Relaxed point defects in Y4Ga2O9 (P21/c)

Each is one defect in a periodic cell, named by the atoms that it adds and removes. Nearby atoms may have rearranged, and its site needn't be the most stable one. Unless it was free, the lattice is the bulk crystal's, which may come from another functional.

Y in place of one O atom (Ga16O71Y33, charge -1), loosely relaxed in r2SCAN:
120
Lattice="-3.8695 0 -10.7663 7.3795 -10.5874 0.0032 -7.3795 -10.5874 -0.0032" pbc="T T T"
O -4.284 -3.025 -10.592
O -4.452 -13.378 -10.436
O -8.611 -13.442 -10.261
O -1.354 -13.359 -10.286
Y -6.67 -11.903 -10.058
Y 0.684 -11.9 -10.113
Y -2.933 -1.39 -10.06
O 2.583 -10.644 -9.905
Y -2.992 -11.801 -9.754
O -1.024 -10.618 -9.569
O -4.878 -10.504 -9.605
Ga -6.957 -7.094 -9.612
Ga -3.245 -17.736 -9.458
O -8.549 -10.675 -9.529
O -8.656 -7.832 -9.523
Ga 1.269 -7.196 -9.479
Ga -2.536 -7.08 -9.462
O -0.797 -7.803 -9.449
O -2.736 -5.324 -9.151
O -6.67 -5.378 -9.094
O -2.814 -15.975 -9.033
Y -4.663 -4.288 -8.688
Y -4.697 -14.839 -8.601
O 0.738 -5.518 -8.638
Y -1.104 -14.689 -8.457
O 1.01 -13.417 -8.432
Y -1.054 -4.073 -8.357
O -6.397 -13.336 -8.289
Y 2.841 -9.548 -8.084
O -6.355 -8.01 -8.115
O -3.244 -2.673 -8.114
O -3.237 -13.335 -8.001
O -3.069 -8 -7.92
Y -8.421 -9.302 -7.752
Y -1.125 -9.257 -7.829
O -3.053 -18.6 -7.695
Y -4.812 -9.472 -7.567
O 1.176 -8.266 -7.553
O 0.913 -10.844 -7.374
O -2.878 -10.68 -7.236
O -6.651 -10.632 -7.038
O 4.499 -10.611 -7.024
Ga 0.735 -12.588 -6.827
O -1.016 -13.139 -6.668
Ga -6.719 -12.41 -6.719
O -0.974 -15.877 -6.556
O -1.047 -2.54 -6.569
Ga -2.746 -1.779 -6.587
Ga -2.711 -12.364 -6.527
O -1.156 -5.271 -6.495
O -4.647 -5.183 -6.547
O -4.611 -15.779 -6.445
Y 0.775 -6.363 -6.354
Y -6.469 -6.514 -6.316
Y -2.755 -17.065 -6.106
O -0.794 -7.971 -5.972
Y -2.819 -6.71 -6.002
O -0.729 -18.641 -5.88
O -4.948 -8.057 -5.705
Y 1.04 -9.632 -5.622
O -6.176 -13.07 -5.113
O 1.169 -13.03 -5.124
O -3.112 -2.454 -4.912
O -2.999 -13.004 -4.832
Y -0.933 -14.453 -4.739
Y -1.032 -3.938 -4.707
Y 2.661 -14.621 -4.455
Y -4.691 -14.626 -4.405
Ga -1.239 -19.325 -4.283
O -2.901 -18.503 -4.318
O 0.827 -15.944 -4.26
O 0.765 -5.27 -4.257
O -2.691 -15.74 -4.202
O -2.752 -8.153 -4.179
O -2.821 -5.263 -4.226
Ga -1.11 -9.111 -4.09
Ga -4.49 -8.775 -4.084
Ga 2.663 -8.242 -4.114
O 2.392 -10.256 -3.993
O -4.631 -10.551 -3.823
O -8.478 -10.419 -3.575
Y -6.499 -11.64 -3.309
Y 4.482 -11.808 -3.022
Y 0.834 -11.615 -2.963
O -0.864 -2.494 -2.959
O -0.622 -13.299 -2.872
Y -2.977 -11.784 -2.874
O -0.721 -18.364 -2.801
O 2.494 -13.055 -2.677
O -1.181 -10.572 -2.743
O -0.697 -7.878 -2.663
O -5.019 -13.108 -2.627
O -4.847 -7.859 -2.525
Y -2.739 -6.604 -2.411
Y -2.718 -17.092 -2.343
O 2.664 -7.772 -2.328
Y 0.86 -16.958 -2.17
Y 0.834 -6.41 -2.204
O 2.791 -5.157 -1.89
O 2.784 -15.751 -1.81
O -1.04 -5.254 -1.785
O -0.998 -15.877 -1.468
Ga -1.117 -3.498 -1.408
Ga -1.074 -14.082 -1.275
Ga -4.461 -14.094 -1.173
Ga 2.909 -14.056 -1.169
O -2.765 -13.321 -1.199
O 4.611 -13.294 -1.161
O -6.424 -10.711 -1.244
O 4.451 -10.544 -1.221
Y -0.93 -19.95 -1.136
O 1.023 -10.66 -0.986
O -3.067 -10.542 -0.993
Y -0.961 -9.356 -0.872
Y -4.755 -9.176 -0.6
Y 2.809 -9.121 -0.585
O 4.848 -7.855 -0.544
O -2.642 -7.786 -0.485
O 0.654 -18.475 -0.448
O 0.722 -7.79 -0.262

Y in place of one O atom (Ga16O71Y33, charge -3), loosely relaxed in r2SCAN:
120
Lattice="-3.8695 0 -10.7663 7.3795 -10.5874 0.0032 -7.3795 -10.5874 -0.0032" pbc="T T T"
O -4.302 -13.523 -10.479
O -3.995 -3.16 -10.452
O -8.566 -13.363 -10.17
Y -6.586 -11.966 -10.079
O -1.156 -13.018 -10.03
Y 0.65 -11.657 -9.915
Y -2.974 -11.825 -9.757
Y -2.976 -1.286 -9.807
O -8.429 -10.624 -9.7
O -4.851 -10.507 -9.724
Ga -5.926 -6.71 -9.693
O -1.156 -10.415 -9.593
O 2.605 -10.42 -9.553
O -1.351 -7.615 -9.61
Ga 0.39 -7.03 -9.526
Ga -3.256 -6.985 -9.401
O -2.501 -16.062 -9.335
Ga -2.62 -18.059 -9.075
O -6.593 -15.954 -8.912
Y -4.539 -14.997 -8.648
Y -0.959 -14.58 -8.391
O -2.628 -5.383 -8.426
O -6.541 -5.305 -8.408
Y -4.571 -4.199 -8.439
O -6.202 -13.367 -8.272
O 1.173 -13.191 -8.288
O -6.494 -8.097 -8.29
Y -0.97 -4.005 -8.267
O 0.781 -8.095 -8.065
O -3.136 -13.456 -8.038
O -4.029 -17.973 -7.86
O -3.169 -2.554 -7.937
Y -8.214 -9.455 -7.765
O -3.087 -8.068 -7.763
Y -4.802 -9.423 -7.688
Y -1.149 -9.227 -7.749
Y 2.487 -9.432 -7.483
O -2.934 -10.776 -7.262
O -6.53 -10.724 -7.123
O 0.651 -10.658 -7.148
O 4.557 -10.484 -7.001
Ga -6.579 -12.478 -6.708
Ga 0.76 -12.403 -6.662
O -0.953 -13.116 -6.574
Ga -2.698 -12.442 -6.571
O -1.199 -15.868 -6.549
Y -6.564 -6.513 -6.498
O -0.959 -2.465 -6.527
O -4.634 -15.676 -6.433
O -4.622 -5.197 -6.353
O -0.82 -5.233 -6.42
Ga -2.657 -1.653 -6.406
Y 0.944 -6.54 -6.315
Y -2.744 -6.432 -6.242
Y -2.868 -17.131 -6.058
O -0.872 -18.656 -5.935
O -0.889 -8.008 -5.851
O -5.203 -8.218 -5.835
O 1.995 -8.314 -5.55
O 1.237 -13.094 -5.03
O -6.131 -13.043 -5.045
O -3.008 -13.105 -4.895
Y -0.977 -14.536 -4.758
O -3.033 -2.455 -4.797
Y -0.871 -3.9 -4.627
O -2.972 -18.607 -4.375
O 0.662 -16.003 -4.43
Y -4.689 -14.625 -4.4
Ga -1.292 -19.437 -4.305
Y 2.699 -14.762 -4.297
Ga -1.264 -8.81 -4.261
O -2.643 -5.169 -4.327
O -2.781 -15.818 -4.166
Ga -4.636 -8.877 -4.246
O -2.993 -8.02 -4.239
O 0.924 -5.395 -4.202
Ga 2.794 -8.834 -4.029
O -8.48 -10.604 -3.916
O -4.386 -10.614 -3.624
O 2.805 -10.59 -3.627
O -0.987 -10.491 -3.551
Y -6.484 -11.56 -3.283
Y 1.027 -11.798 -3.106
Y -2.753 -11.945 -2.978
O -5.927 -8.662 -2.969
O -0.703 -13.239 -2.887
Y 4.572 -11.818 -2.87
O -0.701 -2.486 -2.865
O -0.714 -7.841 -2.776
O -1.101 -18.571 -2.659
Y 0.643 -17.223 -2.606
O -4.929 -13.112 -2.597
Y -2.548 -6.485 -2.59
O 2.608 -13.238 -2.46
O 2.555 -7.844 -2.481
Y -2.845 -17.151 -2.357
O -4.724 -5.751 -2.443
Y 0.871 -6.39 -2.147
O -0.923 -5.109 -1.909
O -0.987 -15.943 -1.716
O 2.757 -5.21 -1.642
Ga -1.015 -14.183 -1.306
Ga -0.967 -3.401 -1.259
O -2.777 -10.711 -1.155
O -3.477 -7.953 -1.247
Ga -4.471 -14.069 -1.088
O -2.712 -13.439 -1.145
O -6.664 -10.862 -1.131
O 0.908 -10.726 -1.12
O 4.543 -10.367 -1.094
Y -4.749 -9.607 -1.103
Y -0.903 -9.44 -1.053
O 4.844 -13.052 -0.928
Y -0.924 -19.819 -0.768
Ga 3.213 -14.119 -0.806
Y 2.609 -9.093 -0.588
O 0.59 -7.928 -0.438
O 4.784 -7.692 -0.375
O 0.905 -18.37 -0.347
Y 2.757 -16.902 -0.247

Y in place of one O atom (Ga16O71Y33, charge +2, atomic moments summing to 0.6 μB), loosely relaxed in r2SCAN:
120
Lattice="-3.8695 0 -10.7663 7.3795 -10.5874 0.0032 -7.3795 -10.5874 -0.0032" pbc="T T T"
O -4.305 -13.882 -10.514
O -4.385 -2.726 -10.465
O -1.608 -13.903 -10.401
O -8.656 -13.35 -10.227
Y -6.69 -11.913 -10.067
Y 0.954 -11.731 -9.961
Y -3.011 -12.002 -9.908
Y -2.914 -1.209 -9.792
O -1.111 -10.842 -9.698
O -4.823 -10.645 -9.655
O -1.019 -7.993 -9.686
O -8.374 -10.601 -9.58
O 2.698 -10.381 -9.577
Ga -7.198 -7.014 -9.609
Ga -2.689 -7.154 -9.485
Ga 0.608 -7.065 -9.542
Ga -2.24 -17.947 -9.316
O -2.748 -5.36 -9.232
O -6.69 -15.936 -8.92
O -2.981 -16.132 -8.806
O -6.52 -5.479 -8.693
Y -4.634 -4.246 -8.678
O 0.969 -13.376 -8.385
Y -1.099 -4.076 -8.35
Y -4.8 -14.824 -8.299
Y -0.982 -14.67 -8.339
O -6.363 -13.265 -8.268
O -6.488 -8.157 -8.239
O -3.198 -13.318 -8.053
O 1.099 -7.99 -8.035
O -3.192 -2.721 -8.029
O -3.082 -8.013 -7.904
Y -1.04 -9.401 -7.82
O -2.985 -18.665 -7.726
Y -8.347 -9.454 -7.608
Y -4.795 -9.501 -7.626
Y 2.642 -9.461 -7.465
O 0.758 -10.725 -7.435
O 4.552 -10.692 -7.064
O -2.843 -10.64 -7.09
O -6.577 -10.668 -6.94
Ga 0.683 -12.418 -6.806
O -1.078 -15.916 -6.556
O -1.007 -13.139 -6.591
Ga -6.694 -12.437 -6.631
O -4.542 -5.178 -6.578
O -1.003 -2.61 -6.558
Ga -2.722 -12.371 -6.538
Y -6.468 -6.511 -6.544
O -1.078 -5.379 -6.494
Ga -2.681 -1.817 -6.503
O -4.708 -15.855 -6.336
Y 0.801 -6.621 -6.194
Y -2.82 -17.155 -6.076
Y -2.872 -6.659 -6.056
O -0.836 -8.181 -5.927
O -0.713 -18.623 -5.84
O -4.986 -8.054 -5.775
O 2.123 -8.313 -5.55
O 1.287 -12.919 -5.179
O -6.216 -13.169 -5.032
O -3.071 -13.13 -4.9
Y -0.991 -14.522 -4.766
O -3.008 -2.454 -4.829
Y -0.972 -3.964 -4.673
Y 2.719 -14.569 -4.609
O 0.852 -15.908 -4.494
Ga -1.22 -19.448 -4.288
O -2.877 -18.581 -4.255
Y -4.722 -14.687 -4.301
O -2.699 -15.808 -4.162
Ga -4.458 -8.846 -4.212
Ga -1.133 -8.812 -4.233
O -2.81 -8.014 -4.203
O -2.813 -5.227 -4.173
O 0.76 -5.424 -4.144
Ga 2.836 -8.731 -3.955
O -8.449 -10.617 -3.89
O -4.59 -10.595 -3.84
O -1.03 -10.547 -3.708
Y 0.914 -11.674 -3.255
O 2.798 -10.432 -3.317
Y -6.485 -11.645 -3.229
Y -2.865 -11.821 -3.051
O -0.755 -13.166 -2.96
Y 4.59 -11.775 -2.949
O -0.772 -2.569 -2.855
Y 0.891 -17.187 -2.759
O -0.737 -18.584 -2.721
O 2.495 -13.156 -2.748
O -0.695 -7.885 -2.679
O -4.934 -13.085 -2.617
O -4.836 -7.978 -2.604
Y -2.757 -17.144 -2.368
O 2.586 -7.788 -2.37
Y -2.772 -6.569 -2.376
Y 0.817 -6.373 -2.067
O -0.72 -15.858 -1.774
O 2.597 -15.839 -1.783
O 2.803 -5.147 -1.82
O -1.091 -5.233 -1.548
Ga -1.152 -14.1 -1.439
Ga 3.038 -14.091 -1.296
Ga -1.095 -3.438 -1.267
O -2.752 -13.31 -1.158
O -2.861 -10.554 -1.183
Ga -4.478 -14.053 -1.12
O 0.844 -10.781 -1.136
O -6.427 -10.586 -1.14
O 4.702 -10.4 -1.074
O 4.6 -13.208 -1.034
Y -0.966 -9.348 -0.864
Y 2.656 -9.437 -0.781
Y -0.806 -19.723 -0.741
Y -4.621 -9.27 -0.733
O -2.746 -7.826 -0.456
O -2.29 -18.088 -0.422
O 0.823 -18.035 -0.314
O 0.56 -7.856 -0.28
Y 0.918 -15.698 -0.121

Y in place of one O atom (Ga16O71Y33, charge +4, atomic moments summing to 0.7 μB), relaxed in r2SCAN:
120
Lattice="-3.8695 0 -10.7663 7.3795 -10.5874 0.0032 -7.3795 -10.5874 -0.0032" pbc="T T T"
O -4.408 -13.472 -10.483
O -4.512 -2.785 -10.47
Y -1.139 -16.887 -10.391
O -1.336 -13.465 -10.235
O -8.704 -13.334 -10.248
Y -6.637 -11.883 -10.084
Y 0.776 -11.935 -10.091
Y -2.992 -11.885 -9.895
Y -2.983 -1.243 -9.827
O -8.44 -10.49 -9.689
O -4.81 -10.494 -9.658
Ga 0.648 -6.989 -9.701
O -1.086 -10.69 -9.587
O 2.557 -10.495 -9.611
Ga -5.886 -7.098 -9.603
Ga -2.677 -7.163 -9.399
O -0.906 -7.907 -9.295
Ga -3.584 -17.805 -9.228
O -6.845 -5.452 -9.173
O -2.856 -16.074 -9.149
O -6.722 -15.878 -9.092
O -2.814 -5.385 -9.099
O 2.078 -7.627 -8.667
Y -4.727 -4.227 -8.678
Y -4.749 -14.78 -8.605
Y -1.121 -4.071 -8.406
O -6.354 -13.284 -8.312
O 0.929 -13.344 -8.275
Y -1.137 -14.467 -8.234
O -6.58 -8.072 -8.178
O -3.259 -2.762 -8.054
O -3.176 -13.326 -8.032
O -2.754 -18.666 -7.851
O -3.127 -8.063 -7.843
Y -8.374 -9.476 -7.654
Y -1.199 -9.508 -7.672
Y -4.846 -9.509 -7.572
Y 2.684 -9.55 -7.525
O 4.528 -10.727 -7.159
O 0.754 -10.57 -7.168
O -6.627 -10.693 -7.006
O -2.985 -10.662 -7.006
Ga -6.709 -12.469 -6.699
Ga 0.668 -12.331 -6.737
O -4.724 -5.244 -6.604
O -1.034 -2.602 -6.614
Ga -2.728 -1.847 -6.551
O -1.095 -15.884 -6.541
O -4.66 -15.788 -6.511
O -1.052 -13.013 -6.5
Ga -2.812 -12.387 -6.487
O -1.076 -5.378 -6.53
Y -6.602 -6.563 -6.336
Y 0.878 -6.483 -6.212
Y -2.918 -6.593 -6.125
Y -2.85 -17.233 -6.017
O -0.637 -8.179 -5.916
O -0.793 -18.685 -5.818
O 2.416 -8.093 -5.758
O -5.111 -8.13 -5.713
O 1.209 -13 -5.151
O -6.23 -13.126 -5.077
O -3.039 -2.516 -4.887
O -3.118 -13.083 -4.842
Y -1.017 -14.508 -4.706
Y -1.008 -3.947 -4.733
Y 2.645 -14.582 -4.619
Y -4.726 -14.645 -4.405
O 0.792 -15.943 -4.309
O -2.814 -8.031 -4.333
Ga -1.165 -19.418 -4.185
O -2.776 -15.814 -4.219
Ga -1.116 -8.787 -4.243
O 0.789 -5.437 -4.236
O -2.855 -5.236 -4.227
O -2.834 -18.589 -4.14
Ga 2.851 -8.773 -4.088
Ga -4.521 -8.732 -4.108
O 2.794 -10.556 -3.783
O -8.451 -10.584 -3.736
O -1.004 -10.482 -3.573
O -4.625 -10.405 -3.38
Y 0.923 -11.687 -3.266
Y -6.515 -11.717 -3.245
Y -2.831 -11.853 -2.975
Y 4.531 -11.813 -3.034
O -0.778 -13.176 -2.911
O -0.768 -2.636 -2.907
O 2.364 -13.273 -2.739
O -4.944 -13.143 -2.653
O -0.777 -7.845 -2.651
O -0.608 -18.559 -2.64
O 2.449 -7.902 -2.505
O -4.817 -7.743 -2.544
Y -2.717 -6.572 -2.485
Y -2.829 -17.097 -2.383
Y 0.778 -16.947 -2.369
Y 0.84 -6.383 -2.109
O -1.032 -15.88 -1.652
O 2.769 -5.204 -1.735
O -1.077 -5.291 -1.56
O 2.728 -15.846 -1.473
Ga -1.11 -14.094 -1.325
Ga -1.143 -3.491 -1.314
Ga 2.869 -14.014 -1.174
O -2.778 -13.3 -1.154
O 4.557 -13.279 -1.214
O 0.974 -10.725 -1.155
O -2.747 -10.535 -1.161
Ga -4.476 -14.067 -1.128
O -6.544 -10.738 -1.148
O 4.575 -10.523 -1.145
Y -4.689 -9.494 -1.011
Y -0.809 -9.439 -0.975
Y -0.943 -19.949 -0.854
Y 2.763 -9.241 -0.627
O 4.742 -7.793 -0.561
O 0.762 -7.887 -0.263
O -3.026 -7.674 -0.348
O 0.997 -18.361 -0.11

Y in place of one O atom (Ga16O71Y33, charge -2, atomic moments summing to 0.7 μB), loosely relaxed in r2SCAN:
120
Lattice="-3.8695 0 -10.7663 7.3795 -10.5874 0.0032 -7.3795 -10.5874 -0.0032" pbc="T T T"
O -4.337 -13.497 -10.478
O -4.035 -3.142 -10.474
O -8.581 -13.378 -10.2
Y -6.594 -11.989 -10.121
O -1.184 -12.981 -10.016
Y 0.644 -11.639 -9.892
Y -2.974 -1.3 -9.848
Y -2.999 -11.802 -9.743
O -4.902 -10.491 -9.704
O -8.414 -10.643 -9.647
O -1.171 -10.405 -9.618
O 2.631 -10.421 -9.573
O -1.293 -7.65 -9.646
Ga 0.445 -7.05 -9.542
Ga -5.782 -6.847 -9.539
Ga -3.152 -7.054 -9.432
O -2.494 -16.041 -9.303
Ga -2.591 -18.054 -9.07
O -6.601 -15.959 -8.921
Y -4.55 -14.993 -8.643
O -2.708 -5.394 -8.606
O -6.649 -5.382 -8.531
Y -4.634 -4.174 -8.49
Y -0.998 -14.526 -8.353
O -6.222 -13.353 -8.294
O 1.087 -13.246 -8.284
O -6.498 -8.135 -8.262
Y -0.991 -4.052 -8.325
O 0.795 -8.099 -8.064
O -3.14 -13.46 -8.021
O -3.276 -2.527 -7.952
O -4.016 -17.982 -7.89
Y -1.128 -9.241 -7.771
O -3.084 -8.088 -7.804
Y -8.225 -9.497 -7.71
Y -4.802 -9.47 -7.631
Y 2.503 -9.432 -7.498
O -2.927 -10.794 -7.293
O 0.665 -10.687 -7.249
O -6.527 -10.712 -6.984
O 4.552 -10.47 -6.948
Ga -6.611 -12.495 -6.716
Ga 0.751 -12.403 -6.657
O -1.005 -2.478 -6.622
O -1.194 -15.864 -6.522
O -0.962 -13.101 -6.506
Ga -2.714 -12.444 -6.546
Y -6.594 -6.49 -6.478
O -0.914 -5.27 -6.476
O -4.659 -15.702 -6.438
O -4.656 -5.167 -6.418
Ga -2.697 -1.663 -6.43
Y 0.899 -6.549 -6.316
Y -2.823 -6.479 -6.227
Y -2.882 -17.139 -6.06
O -0.857 -18.656 -5.92
O -0.896 -8.022 -5.875
O -5.144 -8.122 -5.836
O 2.015 -8.306 -5.562
O -6.227 -13.132 -5.058
O 1.294 -13.041 -5.035
O -3.041 -13.159 -4.897
O -3.011 -2.458 -4.802
Y -1.004 -14.562 -4.712
Y -0.918 -3.877 -4.701
O 0.713 -15.985 -4.392
Y -4.722 -14.654 -4.403
Ga -1.287 -19.44 -4.298
O -2.957 -18.61 -4.347
Y 2.699 -14.719 -4.309
Ga -4.613 -8.913 -4.284
Ga -1.23 -8.833 -4.283
O -2.686 -5.191 -4.342
O -2.799 -15.841 -4.176
O -2.963 -8.06 -4.234
O 0.852 -5.405 -4.221
Ga 2.794 -8.823 -4.027
O -4.448 -10.71 -3.944
O -8.454 -10.593 -3.858
O 2.801 -10.567 -3.566
O -1.001 -10.529 -3.627
Y -6.464 -11.602 -3.283
Y 1.001 -11.775 -3.097
Y -2.8 -11.91 -3.037
O -0.717 -13.214 -2.898
Y 4.573 -11.811 -2.865
O -0.719 -2.536 -2.876
O -5.645 -8.565 -2.83
O -0.687 -7.879 -2.785
O -0.997 -18.562 -2.677
O -4.936 -13.113 -2.624
Y -2.561 -6.533 -2.623
Y 0.72 -17.193 -2.53
O 2.59 -13.24 -2.459
O 2.553 -7.826 -2.482
Y -2.814 -17.155 -2.364
O -4.648 -5.766 -2.288
Y 0.857 -6.38 -2.175
O -0.976 -15.91 -1.75
O -0.994 -5.181 -1.806
O 2.756 -5.203 -1.699
Ga -1.022 -14.156 -1.318
Ga -1.018 -3.43 -1.27
O -2.725 -13.415 -1.182
O -2.847 -10.669 -1.205
Ga -4.47 -14.072 -1.121
O -6.575 -10.809 -1.137
O 0.859 -10.678 -1.11
O 4.56 -10.347 -1.088
Y -0.979 -9.383 -1.007
O 4.827 -13.023 -0.926
Y -4.729 -9.456 -0.929
O -3.177 -7.892 -0.935
Y -0.908 -19.829 -0.785
Ga 3.192 -14.074 -0.786
Y 2.599 -9.129 -0.636
O 0.58 -7.865 -0.419
O 4.871 -7.667 -0.39
O 0.996 -18.312 -0.324
Y 2.89 -16.803 -0.088

Ga in place of one O atom (Ga17O71Y32, charge +1), loosely relaxed in r2SCAN:
120
Lattice="-3.8695 0 -10.7663 7.3795 -10.5874 0.0032 -7.3795 -10.5874 -0.0032" pbc="T T T"
O -4.424 -13.401 -10.48
O -4.521 -2.776 -10.487
Ga -7.892 -6.461 -10.391
O -1.302 -13.375 -10.217
O -8.72 -13.314 -10.243
Y -6.635 -11.864 -10.069
Y 0.73 -11.938 -10.103
Y -2.976 -11.839 -9.816
Y -3.009 -1.229 -9.785
O -8.467 -10.473 -9.695
O -4.825 -10.472 -9.651
O -1.047 -10.642 -9.604
O 2.515 -10.501 -9.62
Ga 0.482 -7.058 -9.6
Ga -2.567 -17.68 -9.486
O -1.196 -7.841 -9.524
Ga -5.575 -7.11 -9.486
Ga -3.025 -7.138 -9.439
O -6.73 -5.411 -9.312
O -6.704 -15.917 -9.073
O -2.747 -5.334 -9.118
O -2.943 -15.935 -9.005
Y -4.699 -4.253 -8.688
Y -4.763 -14.802 -8.613
Y -1.109 -4.074 -8.399
Y -1.193 -14.6 -8.322
O 0.948 -13.375 -8.293
O -6.409 -13.28 -8.31
O -6.529 -8.054 -8.127
O 1.09 -7.979 -8.114
O -3.208 -13.322 -8.039
O -3.262 -2.753 -8.039
O -2.929 -18.644 -7.946
Y -1.034 -9.331 -7.768
O -3.062 -8.062 -7.75
Y -8.379 -9.403 -7.715
Y -4.799 -9.509 -7.554
Y 2.601 -9.48 -7.577
O 4.532 -10.711 -7.195
O -6.655 -10.681 -7.071
O -2.877 -10.673 -7.131
O 0.749 -10.645 -7.082
Ga -6.745 -12.446 -6.703
Ga 0.639 -12.412 -6.738
O -4.717 -5.278 -6.582
O -1.059 -2.601 -6.557
O -1.061 -15.954 -6.541
O -4.692 -15.795 -6.494
O -1.057 -13.155 -6.522
Ga -2.751 -12.381 -6.523
O -1.065 -5.369 -6.517
Ga -2.748 -1.819 -6.536
Y -6.579 -6.614 -6.268
Y 0.868 -6.565 -6.283
Y -2.9 -17.235 -6.079
Y -2.859 -6.615 -6.101
O -0.834 -18.702 -5.865
O -0.712 -8.14 -5.856
O -5.16 -8.22 -5.664
O 2.434 -8.105 -5.71
O -6.222 -13.084 -5.083
O 1.164 -13.063 -5.116
O -3.147 -13.023 -4.866
O -3.109 -2.478 -4.866
Y -0.98 -14.571 -4.697
Y -0.978 -3.974 -4.704
Y 2.628 -14.621 -4.589
Y -4.727 -14.639 -4.449
O -2.842 -8.041 -4.292
Ga -1.145 -19.382 -4.203
O -2.821 -18.597 -4.158
O 0.816 -16.007 -4.23
O -2.789 -15.824 -4.241
Ga -1.146 -8.82 -4.23
O 0.798 -5.392 -4.232
O -2.839 -5.224 -4.207
Ga 2.881 -8.804 -4.072
Ga -4.537 -8.731 -4.055
O -8.417 -10.555 -3.76
O 2.775 -10.586 -3.729
O -1.009 -10.5 -3.537
O -4.64 -10.41 -3.356
Y 0.912 -11.753 -3.201
Y -6.497 -11.707 -3.229
Y -2.851 -11.861 -2.966
Y 4.591 -11.765 -3.035
O -0.848 -13.167 -2.932
O -0.78 -2.583 -2.917
O -0.623 -18.495 -2.676
O -4.952 -13.163 -2.65
O -0.75 -7.833 -2.704
O 2.145 -13.523 -2.626
O 2.511 -7.876 -2.52
O -4.798 -7.743 -2.498
Y -2.677 -6.572 -2.453
Y -2.793 -17.109 -2.37
Y 0.828 -16.968 -2.131
Y 0.869 -6.384 -2.14
O -1.03 -15.827 -1.675
O -1.019 -5.24 -1.655
O 2.8 -5.208 -1.716
Ga -1.106 -14.053 -1.314
O 4.525 -13.286 -1.277
Ga -1.152 -3.466 -1.332
O 2.941 -15.98 -1.214
O -2.807 -10.526 -1.151
O 4.547 -10.525 -1.17
Ga -4.481 -14.072 -1.111
Ga 2.886 -14.125 -1.084
O -2.791 -13.288 -1.132
O -6.543 -10.752 -1.137
O 0.944 -10.741 -1.135
Y -4.746 -9.439 -0.951
Y -0.852 -9.407 -0.991
Y -0.957 -19.902 -0.828
Y 2.701 -9.201 -0.631
O 4.762 -7.765 -0.485
O 0.72 -7.905 -0.411
O -2.684 -7.66 -0.374
O 0.656 -18.468 -0.273

Ga in place of one O atom (Ga17O71Y32, charge +3), loosely relaxed in r2SCAN:
120
Lattice="-3.8695 0 -10.7663 7.3795 -10.5874 0.0032 -7.3795 -10.5874 -0.0032" pbc="T T T"
Ga -5.175 -6.373 -10.761
O -4.422 -13.374 -10.486
O -4.511 -2.812 -10.388
O -8.729 -13.335 -10.253
O -1.342 -13.402 -10.245
Y 0.778 -11.99 -10.051
Y -6.665 -11.837 -10.043
Y -2.991 -11.81 -9.822
Y -2.997 -1.246 -9.819
O -8.504 -10.463 -9.659
O -4.847 -10.452 -9.707
O -1.165 -7.935 -9.727
O -1.004 -10.684 -9.624
O 2.548 -10.514 -9.568
Ga 0.531 -7.114 -9.637
Ga -2.415 -17.673 -9.454
Ga -7.378 -7.129 -9.501
Ga -2.71 -7.062 -9.352
O -6.162 -5.599 -9.427
O -2.918 -15.935 -9.181
O -2.885 -5.294 -9.083
O -6.739 -15.996 -9.026
Y -4.766 -14.851 -8.69
Y -4.709 -4.154 -8.413
Y -1.105 -4.037 -8.403
Y -1.31 -14.574 -8.341
O 0.862 -13.437 -8.259
O -6.427 -13.349 -8.342
O 1.006 -8.052 -8.12
O -6.582 -8.045 -8.104
O -3.236 -13.351 -8.038
O -3.221 -2.651 -8.005
O -2.956 -18.623 -7.924
Y -1.006 -9.396 -7.779
O -3.101 -7.997 -7.826
Y -4.846 -9.45 -7.663
Y -8.448 -9.457 -7.609
Y 2.606 -9.485 -7.543
O -2.901 -10.673 -7.265
O -6.636 -10.721 -7.219
O 0.738 -10.686 -7.065
O 4.498 -10.638 -6.968
Ga -6.719 -12.46 -6.748
Ga 0.61 -12.449 -6.695
O -1.054 -15.974 -6.607
O -4.681 -15.809 -6.551
O -1.092 -5.371 -6.564
O -1.051 -2.569 -6.587
O -1.104 -13.138 -6.511
Ga -2.787 -12.344 -6.545
Ga -2.738 -1.782 -6.458
Y 0.851 -6.551 -6.36
O -4.713 -5.273 -6.437
Y -6.587 -6.628 -6.18
Y -2.868 -6.611 -6.073
Y -2.894 -17.264 -6.037
O -0.749 -8.14 -5.865
O -0.877 -18.713 -5.793
O -5.176 -8.284 -5.713
O 2.408 -8.074 -5.687
O -6.236 -13.069 -5.113
O 1.158 -13.116 -5.087
O -3.183 -12.961 -4.885
Y -1.006 -3.945 -4.772
O -3.082 -2.556 -4.841
Y -0.965 -14.57 -4.71
Y -4.712 -14.604 -4.545
Y 2.62 -14.665 -4.374
O -2.893 -8.064 -4.3
O 0.791 -5.376 -4.265
O 0.75 -16.012 -4.198
O -2.794 -15.794 -4.237
Ga -1.164 -8.764 -4.205
O -2.771 -5.255 -4.219
Ga -1.204 -19.444 -4.14
O -2.855 -18.57 -4.061
Ga -4.578 -8.817 -4.106
Ga 2.844 -8.755 -4.042
O -8.466 -10.64 -3.797
O 2.781 -10.511 -3.614
O -1.048 -10.435 -3.462
O -4.668 -10.466 -3.356
Y -6.533 -11.751 -3.237
Y 0.896 -11.676 -3.237
Y -2.878 -11.873 -2.957
Y 4.509 -11.85 -2.999
O -0.811 -13.166 -2.928
O -0.752 -2.712 -2.881
O -4.963 -13.221 -2.681
O -0.794 -7.767 -2.67
O -0.602 -18.568 -2.638
O 2.385 -13.138 -2.642
O -4.861 -7.81 -2.559
Y -2.937 -6.593 -2.515
O 2.393 -7.903 -2.436
Y -2.786 -17.062 -2.335
Y 0.894 -6.335 -2.296
Y 0.816 -16.98 -2.085
O 2.761 -15.773 -1.833
O -1.051 -15.827 -1.624
O 2.778 -5.253 -1.631
O -1.077 -5.287 -1.461
Ga -1.115 -14.039 -1.309
O 4.56 -13.325 -1.18
Ga -1.126 -3.438 -1.247
Ga -4.482 -14.084 -1.127
Ga 2.861 -14.084 -1.135
O -2.802 -13.282 -1.13
O -6.555 -10.796 -1.146
O 0.94 -10.624 -1.119
O 4.637 -10.576 -1.138
O -2.841 -10.524 -1.141
Y -4.8 -9.46 -0.969
Y -0.946 -9.427 -1.016
Y -0.889 -19.907 -0.782
Y 2.845 -9.4 -0.748
O 4.84 -7.794 -0.505
O -2.636 -7.661 -0.424
O 0.855 -18.499 -0.242
O 0.165 -7.464 -0.108
